Relaxed structures from a DFT study of H2S adsorbed on Ge(111), with one H on each top Ge atom

They can include metastable forms and reference structures, such as a clean host or a free molecule. Learned potentials proposed many of the starting structures, and made any amorphous part.

A slab (Ge54H20S), relaxed in r2SCAN+rVV10 with the first 27 atoms held:
75
Lattice="11.9997 0 0 -5.9999 10.3921 0 0 0 27" pbc="T T F"
H 0 0 5
H 4 0 5
H 8 0 5
H -2 3.464 5
H 2 3.464 5
H 6 3.464 5
H -4 6.928 5
H 0 6.928 5
H 4 6.928 5
Ge 0 0 6.541
Ge 4 0 6.541
Ge 8 0 6.541
Ge -2 3.464 6.541
Ge 2 3.464 6.541
Ge 6 3.464 6.541
Ge -4 6.928 6.541
Ge 0 6.928 6.541
Ge 4 6.928 6.541
Ge 0 2.309 7.358
Ge 4 2.309 7.358
Ge 8 2.309 7.358
Ge -2 5.773 7.358
Ge 2 5.773 7.358
Ge 6 5.773 7.358
Ge -4 9.237 7.358
Ge 0 9.237 7.358
Ge 4 9.237 7.358
Ge 0.003 2.307 9.793
Ge 4.001 2.308 9.793
Ge 8.003 2.308 9.794
Ge -1.998 5.772 9.794
Ge 2.003 5.774 9.795
Ge 6.002 5.772 9.794
Ge -3.999 9.236 9.794
Ge 0.004 9.235 9.795
Ge 4.002 9.235 9.796
Ge 2.004 1.152 10.613
Ge 6.003 1.153 10.606
Ge 10.004 1.153 10.61
Ge 0.004 4.616 10.608
Ge 4.004 4.616 10.608
Ge 8.004 4.616 10.611
Ge -1.997 8.081 10.609
Ge 2.004 8.081 10.621
Ge 6.004 8.08 10.612
Ge 6.004 1.154 13.044
Ge 10.008 1.153 13.048
Ge 0.007 4.61 13.047
Ge 4.006 4.616 13.046
Ge -1.998 8.082 13.048
Ge 2.004 1.149 13.053
Ge 8.005 4.616 13.051
Ge 2.012 8.081 13.066
Ge 6.005 8.079 13.052
Ge 8.006 0.007 13.829
Ge -1.993 3.46 13.833
Ge 2.009 3.46 13.831
Ge 6.006 3.46 13.831
Ge -3.994 6.924 13.834
Ge 0.002 6.921 13.822
Ge 4.013 6.918 13.842
Ge -5.994 10.386 13.837
Ge -1.991 10.389 13.833
H 8.005 0.038 15.37
H -1.988 3.459 15.374
H 2.01 3.464 15.373
H 6.006 3.456 15.372
H -3.988 6.923 15.375
H -0.016 6.905 15.368
H 4.023 6.906 15.381
H -5.994 10.387 15.379
H -1.981 10.384 15.375
H 1.473 8.062 16.571
S 2.179 8.537 17.61
H 2.085 7.368 18.265

A slab (Ge54H20S), relaxed in r2SCAN+rVV10 with the first 27 atoms held:
75
Lattice="11.9997 0 0 -5.9999 10.3921 0 0 0 27" pbc="T T F"
H 0 0 5
H 4 0 5
H 8 0 5
H -2 3.464 5
H 2 3.464 5
H 6 3.464 5
H -4 6.928 5
H 0 6.928 5
H 4 6.928 5
Ge 0 0 6.541
Ge 4 0 6.541
Ge 8 0 6.541
Ge -2 3.464 6.541
Ge 2 3.464 6.541
Ge 6 3.464 6.541
Ge -4 6.928 6.541
Ge 0 6.928 6.541
Ge 4 6.928 6.541
Ge 0 2.309 7.358
Ge 4 2.309 7.358
Ge 8 2.309 7.358
Ge -2 5.773 7.358
Ge 2 5.773 7.358
Ge 6 5.773 7.358
Ge -4 9.237 7.358
Ge 0 9.237 7.358
Ge 4 9.237 7.358
Ge 0.001 2.308 9.794
Ge 4.002 2.307 9.791
Ge 8.002 2.308 9.794
Ge -1.998 5.772 9.794
Ge 2.002 5.774 9.795
Ge 6.003 5.772 9.794
Ge -3.997 9.234 9.795
Ge 0.004 9.235 9.795
Ge 4.001 9.235 9.796
Ge 2.004 1.152 10.607
Ge 6.003 1.152 10.607
Ge 10.003 1.152 10.612
Ge 0.004 4.617 10.612
Ge 4.003 4.614 10.605
Ge 8.004 4.616 10.612
Ge -1.995 8.08 10.612
Ge 2.004 8.081 10.62
Ge 6.003 8.08 10.612
Ge 2.011 1.154 13.045
Ge 6.005 1.152 13.044
Ge 4.006 4.611 13.041
Ge 9.999 1.153 13.052
Ge 0.006 4.617 13.052
Ge 8.005 4.615 13.052
Ge -1.993 8.079 13.053
Ge 2.006 8.083 13.063
Ge 6.006 8.076 13.054
Ge 0.009 0 13.819
Ge 8 0.002 13.84
Ge -1.992 3.461 13.834
Ge 2.008 3.461 13.831
Ge 6.005 3.458 13.831
Ge -3.991 6.924 13.836
Ge 0.007 6.924 13.841
Ge 4.007 6.915 13.829
Ge -1.991 10.388 13.832
H 0.029 0.011 15.366
H 4.01 0 15.373
H 7.993 0.015 15.379
H -1.99 3.457 15.377
H 2.015 3.458 15.373
H 6.002 3.457 15.372
H -3.992 6.923 15.378
H 0.006 6.92 15.382
H 4.019 6.878 15.369
H 4.611 9.26 16.613
S 3.782 8.784 17.556
H 3.836 9.934 18.247

A slab (Ge54H20S), relaxed in r2SCAN+rVV10 with the first 27 atoms held:
75
Lattice="11.9997 0 0 -5.9999 10.3921 0 0 0 27" pbc="T T F"
H 0 0 5
H 4 0 5
H 8 0 5
H -2 3.464 5
H 2 3.464 5
H 6 3.464 5
H -4 6.928 5
H 0 6.928 5
H 4 6.928 5
Ge 0 0 6.541
Ge 4 0 6.541
Ge 8 0 6.541
Ge -2 3.464 6.541
Ge 2 3.464 6.541
Ge 6 3.464 6.541
Ge -4 6.928 6.541
Ge 0 6.928 6.541
Ge 4 6.928 6.541
Ge 0 2.309 7.358
Ge 4 2.309 7.358
Ge 8 2.309 7.358
Ge -2 5.773 7.358
Ge 2 5.773 7.358
Ge 6 5.773 7.358
Ge -4 9.237 7.358
Ge 0 9.237 7.358
Ge 4 9.237 7.358
Ge 0.002 2.306 9.794
Ge 4.002 2.306 9.793
Ge 8.002 2.308 9.794
Ge -1.998 5.771 9.794
Ge 2.002 5.773 9.795
Ge 6.003 5.772 9.794
Ge -3.998 9.236 9.794
Ge 0.004 9.235 9.795
Ge 4.001 9.235 9.796
Ge 2.004 1.152 10.613
Ge 6.004 1.152 10.609
Ge 10.003 1.152 10.612
Ge 0.004 4.615 10.608
Ge 4.004 4.615 10.607
Ge 8.004 4.616 10.611
Ge -1.997 8.081 10.608
Ge 2.004 8.08 10.622
Ge 6.004 8.08 10.61
Ge 6.007 1.151 13.047
Ge 0.005 4.611 13.047
Ge 4.006 4.614 13.045
Ge -1.998 8.082 13.046
Ge 6.008 8.081 13.049
Ge 2.004 1.151 13.053
Ge 10.004 1.15 13.051
Ge 8.006 4.615 13.051
Ge 2.009 8.084 13.068
Ge 8.005 0.004 13.842
Ge -1.993 3.458 13.833
Ge 2.008 3.461 13.832
Ge 6.006 3.459 13.831
Ge -3.993 6.923 13.833
Ge 0.001 6.921 13.824
Ge 4.015 6.919 13.831
Ge -5.995 10.388 13.837
Ge -1.991 10.39 13.832
H 8.003 0.016 15.381
H -1.988 3.46 15.375
H 2.01 3.467 15.374
H 6.005 3.458 15.373
H -3.989 6.925 15.374
H -0.024 6.908 15.369
H 4.042 6.901 15.372
H -5.994 10.384 15.378
H -1.986 10.383 15.374
H 1.757 7.288 16.732
S 2.316 8.045 17.689
H 1.128 8.568 18.033

A slab (Ge54H20S), relaxed in r2SCAN+rVV10 with the first 27 atoms held:
75
Lattice="11.9997 0 0 -5.9999 10.3921 0 0 0 27" pbc="T T F"
H 0 0 5
H 4 0 5
H 8 0 5
H -2 3.464 5
H 2 3.464 5
H 6 3.464 5
H -4 6.928 5
H 0 6.928 5
H 4 6.928 5
Ge 0 0 6.541
Ge 4 0 6.541
Ge 8 0 6.541
Ge -2 3.464 6.541
Ge 2 3.464 6.541
Ge 6 3.464 6.541
Ge -4 6.928 6.541
Ge 0 6.928 6.541
Ge 4 6.928 6.541
Ge 0 2.309 7.358
Ge 4 2.309 7.358
Ge 8 2.309 7.358
Ge -2 5.773 7.358
Ge 2 5.773 7.358
Ge 6 5.773 7.358
Ge -4 9.237 7.358
Ge 0 9.237 7.358
Ge 4 9.237 7.358
Ge 0.002 2.308 9.794
Ge 4.002 2.308 9.795
Ge 8.003 2.308 9.794
Ge -1.998 5.773 9.794
Ge 2.003 5.771 9.795
Ge 6.002 5.771 9.795
Ge -3.997 9.235 9.794
Ge 0.002 9.235 9.794
Ge 4.002 9.236 9.794
Ge 2.004 1.152 10.609
Ge 6.004 1.152 10.609
Ge 10.004 1.152 10.612
Ge 0.003 4.616 10.61
Ge 4.004 4.616 10.616
Ge 8.005 4.617 10.609
Ge -1.996 8.08 10.613
Ge 2.004 8.08 10.61
Ge 6.004 8.08 10.61
Ge 6.006 1.15 13.048
Ge 2.004 1.15 13.048
Ge 0.004 4.616 13.049
Ge 8.008 4.616 13.048
Ge 2.002 8.08 13.049
Ge 6.009 8.08 13.049
Ge 10.005 1.151 13.051
Ge 4.005 4.611 13.058
Ge -1.994 8.079 13.054
Ge -1.993 3.46 13.835
Ge 2.001 3.457 13.834
Ge 6.014 3.457 13.831
Ge -3.993 6.923 13.836
Ge 0.007 6.922 13.836
Ge 4.007 6.927 13.826
Ge -5.993 10.388 13.834
Ge -1.993 10.39 13.832
Ge 2.007 10.388 13.834
H 4.009 0.002 15.375
H -1.991 3.46 15.376
H 1.992 3.453 15.375
H 6.029 3.452 15.373
H -3.994 6.919 15.377
H 0.013 6.92 15.377
H 4.009 6.942 15.37
H -5.989 10.386 15.375
H 2.007 10.386 15.375
H 4.034 4.959 16.642
H 4.052 3.122 17.227
S 4.005 4.323 17.824
